Relaxed structures: P6/mmm MgB2(0001) on P63/mmc NbSe2(0001)

9 cells of MgB2(0001) on 7 of NbSe2(0001), with [2-1-10] along [5-4-10]; the film is strained by −0.3% and −0.3% in the plane and +0.2% along its normal. The learned potential PET-MAD placed the film on the substrate, for up to three pairs of terminations. DFT then relaxed up to 6 Å on each side of the interface, with the rest of the substrate held and the rest of the film rigid, and the same atoms of each slab alone.

The interface (72 B, 36 Mg, 14 Nb and 28 Se atoms), relaxed in r2SCAN+rVV10:
150
Lattice="-1.7333 9.0065 0 -6.9332 -6.0043 0 0 0 38.4" pbc="T T F"
Se -6.942 -4.002 7.368
Se -5.209 -1 7.368
Se -1.742 -1 7.368
Se -6.942 2.002 7.368
Se -3.475 2.002 7.368
Se -5.209 5.004 7.368
Se -1.742 5.004 7.368
Nb -5.206 -3 9.036
Nb -6.939 0.002 9.036
Nb -3.472 0.002 9.036
Nb -0.006 0.002 9.036
Nb -5.206 3.004 9.036
Nb -1.739 3.004 9.036
Nb -3.472 6.006 9.036
Se -6.939 -3.998 10.685
Se -5.206 -0.995 10.685
Se -1.739 -0.995 10.685
Se -6.939 2.007 10.685
Se -3.472 2.007 10.685
Se -5.206 5.009 10.685
Se -1.739 5.009 10.685
Se -3.457 3.991 13.633
Se -6.902 -1.99 13.659
Se -3.475 -2.013 13.667
Se -5.173 0.969 13.663
Se -1.712 0.982 13.654
Se -6.922 3.987 13.655
Se -1.725 7.001 13.656
Nb -5.202 -3.037 15.294
Nb -6.93 0.018 15.292
Nb -3.428 -0.02 15.296
Nb -8.646 2.99 15.292
Nb -5.19 2.97 15.27
Nb -1.702 2.996 15.259
Nb -3.467 5.995 15.27
Se -3.45 3.979 16.889
Se -6.914 -1.97 16.98
Se -3.488 -2.036 17.014
Se -5.16 0.96 17.003
Se -1.677 1.027 16.989
Se -6.901 3.942 17.021
Se -1.78 7.014 17.007
Mg -5.093 -0.916 19.096
Mg -8.565 3.085 19.069
Mg -4.495 -3.875 19.19
Mg -7.425 -2.947 19.241
Mg -7.954 0.055 19.224
Mg -2.816 1.09 19.24
Mg -5.683 2.134 19.203
Mg -3.894 7.09 19.198
Mg -3.354 4.094 19.346
B -7.404 1.776 20.749
B -6.242 -4.25 20.755
B -5.666 -2.584 20.755
B -3.934 -2.225 20.774
B -6.804 -1.239 20.775
B -3.37 -0.593 20.752
B -1.609 -0.238 20.753
B -6.243 0.407 20.758
B -4.521 0.761 20.777
B -1.043 1.396 20.776
B -3.955 2.403 20.786
B -2.192 2.752 20.791
B -6.842 3.421 20.77
B -5.109 3.777 20.779
B -1.611 4.411 20.79
B -4.527 5.435 20.781
B -2.765 5.785 20.785
B -2.197 7.425 20.775
Mg -4.518 -3.909 22.548
Mg -7.396 -2.921 22.55
Mg -2.2 -1.905 22.547
Mg -5.09 -0.911 22.545
Mg -7.973 0.093 22.548
Mg -2.782 1.083 22.549
Mg -5.677 2.092 22.547
Mg -8.557 3.09 22.543
Mg -3.359 4.094 22.555
B -6.247 -4.247 24.273
B -5.669 -2.579 24.273
B -3.936 -2.245 24.273
B -6.824 -1.244 24.273
B -3.358 -0.577 24.273
B -1.625 -0.244 24.273
B -6.247 0.423 24.273
B -4.513 0.757 24.273
B -1.047 1.424 24.273
B -7.402 1.758 24.273
B -3.936 2.425 24.273
B -2.202 2.758 24.273
B -6.824 3.425 24.273
B -5.091 3.759 24.273
B -1.625 4.426 24.273
B -4.513 5.427 24.273
B -2.78 5.76 24.273
B -2.202 7.428 24.273
Mg -7.402 -2.912 26.022
Mg -5.091 -0.911 26.022
Mg -7.98 0.09 26.022
Mg -2.78 1.091 26.022
Mg -5.669 2.091 26.022
Mg -8.558 3.092 26.022
Mg -3.358 4.093 26.022
Mg -6.247 5.093 26.022
Mg -3.936 7.095 26.022
B -6.246 -4.248 27.732
B -5.668 -2.579 27.731
B -3.935 -2.246 27.732
B -6.824 -1.246 27.732
B -3.357 -0.578 27.731
B -1.624 -0.245 27.732
B -6.246 0.423 27.731
B -4.513 0.756 27.732
B -1.046 1.423 27.731
B -7.401 1.757 27.732
B -3.935 2.424 27.731
B -2.201 2.757 27.732
B -6.824 3.425 27.731
B -5.09 3.758 27.732
B -1.624 4.426 27.731
B -4.513 5.426 27.731
B -2.779 5.759 27.732
B -2.201 7.428 27.731
Mg -6.827 -5.909 29.479
Mg -4.516 -3.908 29.479
Mg -7.404 -2.907 29.479
Mg -2.205 -1.906 29.479
Mg -5.093 -0.905 29.479
Mg -7.982 0.095 29.479
Mg -2.782 1.096 29.479
Mg -5.671 2.097 29.479
Mg -3.36 4.098 29.479
B -6.245 -4.238 31.156
B -5.669 -2.57 31.157
B -3.934 -2.237 31.156
B -6.823 -1.236 31.156
B -3.357 -0.569 31.157
B -1.623 -0.235 31.156
B -6.246 0.432 31.157
B -4.511 0.766 31.156
B -1.046 1.433 31.157
B -7.4 1.766 31.156
B -3.935 2.433 31.157
B -2.2 2.767 31.156
B -6.824 3.434 31.157
B -5.089 3.768 31.156
B -1.624 4.435 31.157
B -4.513 5.436 31.157
B -2.778 5.769 31.156
B -2.202 7.437 31.157

The strained slab of P6/mmm MgB2(0001) alone (72 B and 36 Mg atoms), relaxed in r2SCAN+rVV10:
108
Lattice="-1.7333 9.0065 0 -6.9332 -6.0043 0 0 0 25.6" pbc="T T F"
Mg -6.826 -5.912 6.669
Mg -4.515 -3.911 6.668
Mg -7.404 -2.91 6.669
Mg -2.204 -1.909 6.669
Mg -5.093 -0.909 6.668
Mg -7.982 0.092 6.669
Mg -2.782 1.093 6.669
Mg -5.671 2.094 6.669
Mg -3.36 4.095 6.669
B -6.24 -4.221 8.381
B -5.679 -2.6 8.381
B -3.929 -2.22 8.381
B -6.818 -1.219 8.381
B -3.367 -0.598 8.381
B -1.618 -0.218 8.381
B -6.257 0.403 8.381
B -4.507 0.782 8.381
B -1.057 1.404 8.381
B -7.396 1.783 8.381
B -3.946 2.404 8.381
B -2.196 2.784 8.381
B -6.834 3.405 8.381
B -5.085 3.785 8.381
B -1.634 4.405 8.381
B -4.523 5.406 8.381
B -2.774 5.786 8.381
B -2.212 7.407 8.381
Mg -6.826 -5.912 10.158
Mg -4.515 -3.91 10.158
Mg -7.404 -2.91 10.158
Mg -2.204 -1.909 10.158
Mg -5.093 -0.908 10.158
Mg -7.982 0.092 10.158
Mg -2.782 1.093 10.158
Mg -5.671 2.094 10.158
Mg -3.36 4.095 10.158
B -6.249 -4.244 11.904
B -5.671 -2.576 11.904
B -3.938 -2.243 11.904
B -6.826 -1.242 11.904
B -3.36 -0.575 11.904
B -1.626 -0.241 11.904
B -6.249 0.426 11.904
B -4.515 0.759 11.904
B -1.049 1.427 11.904
B -7.404 1.76 11.904
B -3.938 2.427 11.904
B -2.204 2.761 11.904
B -6.826 3.428 11.904
B -5.093 3.762 11.904
B -1.626 4.429 11.904
B -4.515 5.43 11.904
B -2.782 5.763 11.904
B -2.204 7.431 11.904
Mg -6.826 -5.912 13.652
Mg -4.515 -3.91 13.652
Mg -7.404 -2.91 13.652
Mg -2.204 -1.909 13.652
Mg -5.093 -0.908 13.652
Mg -7.982 0.092 13.652
Mg -2.782 1.093 13.652
Mg -5.671 2.094 13.652
Mg -3.36 4.095 13.652
B -6.248 -4.245 15.362
B -5.67 -2.577 15.361
B -3.937 -2.244 15.362
B -6.825 -1.243 15.362
B -3.359 -0.575 15.361
B -1.626 -0.242 15.362
B -6.248 0.425 15.361
B -4.514 0.758 15.362
B -1.048 1.426 15.361
B -7.403 1.759 15.362
B -3.937 2.427 15.361
B -2.203 2.76 15.362
B -6.825 3.428 15.361
B -5.092 3.761 15.362
B -1.625 4.428 15.361
B -4.514 5.429 15.361
B -2.781 5.762 15.362
B -2.203 7.43 15.361
Mg -6.829 -5.906 17.109
Mg -4.518 -3.905 17.109
Mg -7.406 -2.904 17.109
Mg -2.207 -1.904 17.109
Mg -5.095 -0.903 17.109
Mg -7.984 0.098 17.109
Mg -2.784 1.099 17.109
Mg -5.673 2.099 17.109
Mg -3.362 4.101 17.109
B -6.247 -4.236 18.787
B -5.67 -2.568 18.787
B -3.936 -2.234 18.787
B -6.824 -1.233 18.787
B -3.359 -0.566 18.787
B -1.625 -0.233 18.787
B -6.248 0.435 18.787
B -4.513 0.768 18.787
B -1.048 1.435 18.787
B -7.402 1.769 18.787
B -3.937 2.436 18.787
B -2.202 2.769 18.787
B -6.826 3.437 18.787
B -5.091 3.77 18.787
B -1.626 4.438 18.787
B -4.515 5.438 18.787
B -2.78 5.772 18.787
B -2.204 7.44 18.787

The interface (72 B, 36 Mg, 14 Nb and 28 Se atoms), relaxed in r2SCAN+rVV10:
150
Lattice="-1.7333 9.0065 0 -6.9332 -6.0043 0 0 0 38.4" pbc="T T F"
Se -6.942 -4.002 7.372
Se -5.209 -1 7.372
Se -1.742 -1 7.372
Se -6.942 2.002 7.372
Se -3.475 2.002 7.372
Se -5.209 5.004 7.372
Se -1.742 5.004 7.372
Nb -5.206 -3 9.04
Nb -6.939 0.002 9.04
Nb -3.472 0.002 9.04
Nb -0.006 0.002 9.04
Nb -5.206 3.004 9.04
Nb -1.739 3.004 9.04
Nb -3.472 6.006 9.04
Se -6.939 -3.998 10.689
Se -5.206 -0.995 10.689
Se -1.739 -0.995 10.689
Se -6.939 2.007 10.689
Se -3.472 2.007 10.689
Se -5.206 5.009 10.689
Se -1.739 5.009 10.689
Se -3.487 -1.977 13.647
Se -1.763 0.98 13.624
Se -6.934 4.034 13.645
Se -3.458 4.018 13.597
Se -1.71 6.984 13.641
Se -6.892 -2.023 13.673
Se -5.237 0.976 13.666
Nb -0.015 0.001 15.235
Nb -5.171 3.026 15.24
Nb -6.947 -0.059 15.345
Nb -3.486 0.006 15.312
Nb -1.743 2.973 15.256
Nb -3.478 6.009 15.264
Nb -5.155 -2.994 15.367
Se -5.256 1.072 16.936
Se -6.895 3.907 16.913
Se -3.444 3.994 16.906
Se -1.784 7.027 16.9
Se -7 -2.133 16.965
Se -3.383 -1.935 16.969
Se -1.72 1.045 16.961
B -7.292 -3.043 19.026
B -0.927 1.258 18.969
B -5.571 1.865 18.971
B -6.765 3.252 18.957
B -3.288 3.915 19.027
B -2.135 7.25 18.996
B -3.335 -0.761 19.134
B -2.769 0.909 19.064
B -3.853 2.224 19.12
B -8.489 2.918 19.104
B -3.928 6.892 19.084
B -7.898 -0.12 19.202
B -6.186 0.183 19.211
B -1.532 4.289 19.159
B -6.157 4.959 19.197
B -4.479 5.264 19.191
B -5.55 -2.742 19.26
B -5.05 -1.098 19.279
Mg -6.15 -4.437 20.806
Mg -1.563 -0.403 20.754
Mg -4.463 0.588 20.843
Mg -7.337 1.573 20.774
Mg -2.117 2.568 20.756
Mg -5.014 3.567 20.773
Mg -2.717 5.584 20.801
Mg -3.858 -2.412 20.883
Mg -6.754 -1.444 20.879
B -7.344 -3.118 22.538
B -2.702 0.887 22.527
B -0.972 1.266 22.516
B -5.61 1.89 22.527
B -3.849 2.27 22.52
B -8.493 2.886 22.493
B -6.731 3.265 22.523
B -3.294 3.891 22.533
B -1.55 4.259 22.547
B -4.418 5.255 22.55
B -3.858 6.894 22.544
B -2.117 7.261 22.534
B -5.584 -2.742 22.588
B -5.025 -1.111 22.614
B -3.267 -0.737 22.555
B -7.926 -0.101 22.558
B -6.162 0.268 22.57
B -6.182 4.88 22.565
Mg -6.172 -4.428 24.314
Mg -3.861 -2.427 24.314
Mg -6.75 -1.426 24.314
Mg -1.55 -0.425 24.314
Mg -4.439 0.576 24.314
Mg -7.328 1.576 24.314
Mg -2.128 2.577 24.314
Mg -5.017 3.578 24.314
Mg -2.706 5.579 24.314
B -7.328 -3.094 26.062
B -5.594 -2.76 26.062
B -5.017 -1.092 26.062
B -3.283 -0.759 26.062
B -7.905 -0.092 26.062
B -6.172 0.242 26.062
B -2.706 0.909 26.062
B -0.972 1.243 26.062
B -5.594 1.91 26.062
B -3.861 2.243 26.062
B -8.483 2.911 26.062
B -6.75 3.244 26.062
B -3.283 3.911 26.062
B -1.55 4.245 26.062
B -6.172 4.912 26.062
B -4.439 5.246 26.062
B -3.861 6.913 26.062
B -2.128 7.247 26.062
Mg -6.173 -4.425 27.752
Mg -3.862 -2.424 27.752
Mg -6.751 -1.423 27.752
Mg -1.551 -0.422 27.752
Mg -4.44 0.578 27.752
Mg -7.329 1.579 27.752
Mg -2.129 2.58 27.752
Mg -5.018 3.581 27.752
Mg -2.707 5.582 27.752
B -7.328 -3.093 29.49
B -5.594 -2.759 29.491
B -5.016 -1.091 29.49
B -3.283 -0.758 29.491
B -7.905 -0.091 29.49
B -6.172 0.243 29.491
B -2.705 0.91 29.49
B -0.972 1.244 29.491
B -5.594 1.911 29.49
B -3.861 2.244 29.491
B -8.483 2.912 29.49
B -6.75 3.245 29.491
B -3.283 3.912 29.49
B -1.55 4.246 29.491
B -6.172 4.913 29.49
B -4.439 5.247 29.491
B -3.861 6.914 29.49
B -2.128 7.248 29.491
Mg -6.172 -4.426 31.151
Mg -3.861 -2.425 31.151
Mg -6.75 -1.424 31.151
Mg -1.55 -0.424 31.151
Mg -4.439 0.577 31.151
Mg -7.328 1.578 31.151
Mg -2.128 2.579 31.151
Mg -5.017 3.579 31.151
Mg -2.705 5.581 31.151

The strained slab of P6/mmm MgB2(0001) alone (72 B and 36 Mg atoms), relaxed in r2SCAN+rVV10:
108
Lattice="-1.7333 9.0065 0 -6.9332 -6.0043 0 0 0 25.6" pbc="T T F"
B -1.502 -0.481 6.539
B -4.321 2.765 6.642
B -3.238 -0.938 6.785
B -0.79 1.183 6.796
B -8.482 2.855 6.847
B -3.253 3.98 6.819
B -3.794 6.88 6.836
B -2.083 7.216 6.836
B -7.377 -3.146 6.862
B -5.578 -2.748 6.91
B -4.972 -1.071 6.884
B -7.869 -0.13 6.907
B -6.154 0.272 6.905
B -5.678 1.91 6.854
B -6.706 3.298 6.914
B -1.552 4.257 6.895
B -4.497 5.232 6.916
B -6.199 4.935 6.974
Mg -6.173 -4.42 8.641
Mg -3.866 -2.423 8.647
Mg -6.744 -1.427 8.581
Mg -4.454 0.599 8.586
Mg -7.308 1.571 8.626
Mg -2.139 2.593 8.589
Mg -2.697 5.558 8.628
Mg -5.058 3.622 8.752
Mg -1.546 -0.426 8.855
B -2.736 0.904 10.348
B -7.338 -3.11 10.387
B -5.598 -2.734 10.403
B -5.032 -1.11 10.385
B -3.299 -0.733 10.384
B -7.908 -0.115 10.389
B -6.171 0.268 10.382
B -0.964 1.279 10.379
B -5.609 1.887 10.393
B -3.859 2.27 10.365
B -8.484 2.892 10.404
B -6.754 3.272 10.41
B -3.288 3.896 10.391
B -1.546 4.268 10.381
B -6.196 4.898 10.423
B -4.433 5.275 10.404
B -3.877 6.889 10.398
B -2.114 7.264 10.39
Mg -6.178 -4.422 12.151
Mg -3.866 -2.421 12.151
Mg -6.755 -1.42 12.151
Mg -1.555 -0.42 12.151
Mg -4.444 0.581 12.151
Mg -7.333 1.582 12.151
Mg -2.133 2.583 12.151
Mg -5.022 3.583 12.151
Mg -2.711 5.585 12.151
B -7.333 -3.088 13.9
B -5.6 -2.755 13.9
B -5.022 -1.087 13.9
B -3.289 -0.753 13.9
B -7.911 -0.086 13.9
B -6.178 0.248 13.9
B -2.711 0.915 13.9
B -0.978 1.248 13.9
B -5.6 1.915 13.9
B -3.866 2.249 13.9
B -8.488 2.916 13.9
B -6.755 3.25 13.9
B -3.289 3.917 13.9
B -1.555 4.25 13.9
B -6.178 4.918 13.9
B -4.444 5.251 13.9
B -3.866 6.919 13.9
B -2.133 7.253 13.9
Mg -6.178 -4.42 15.589
Mg -3.867 -2.418 15.589
Mg -6.756 -1.418 15.589
Mg -1.556 -0.417 15.589
Mg -4.445 0.584 15.589
Mg -7.334 1.585 15.589
Mg -2.134 2.585 15.589
Mg -5.023 3.586 15.589
Mg -2.712 5.587 15.589
B -7.333 -3.087 17.327
B -5.6 -2.754 17.328
B -5.022 -1.086 17.327
B -3.289 -0.752 17.328
B -7.911 -0.085 17.327
B -6.177 0.249 17.328
B -2.711 0.916 17.327
B -0.977 1.249 17.328
B -5.6 1.916 17.327
B -3.866 2.25 17.328
B -8.488 2.917 17.327
B -6.755 3.251 17.328
B -3.288 3.918 17.327
B -1.555 4.251 17.328
B -6.177 4.918 17.327
B -4.444 5.252 17.328
B -3.866 6.92 17.327
B -2.133 7.253 17.328
Mg -6.177 -4.421 18.988
Mg -3.866 -2.419 18.988
Mg -6.755 -1.419 18.988
Mg -1.555 -0.418 18.988
Mg -4.444 0.583 18.988
Mg -7.333 1.583 18.988
Mg -2.133 2.584 18.988
Mg -5.022 3.585 18.988
Mg -2.711 5.586 18.988
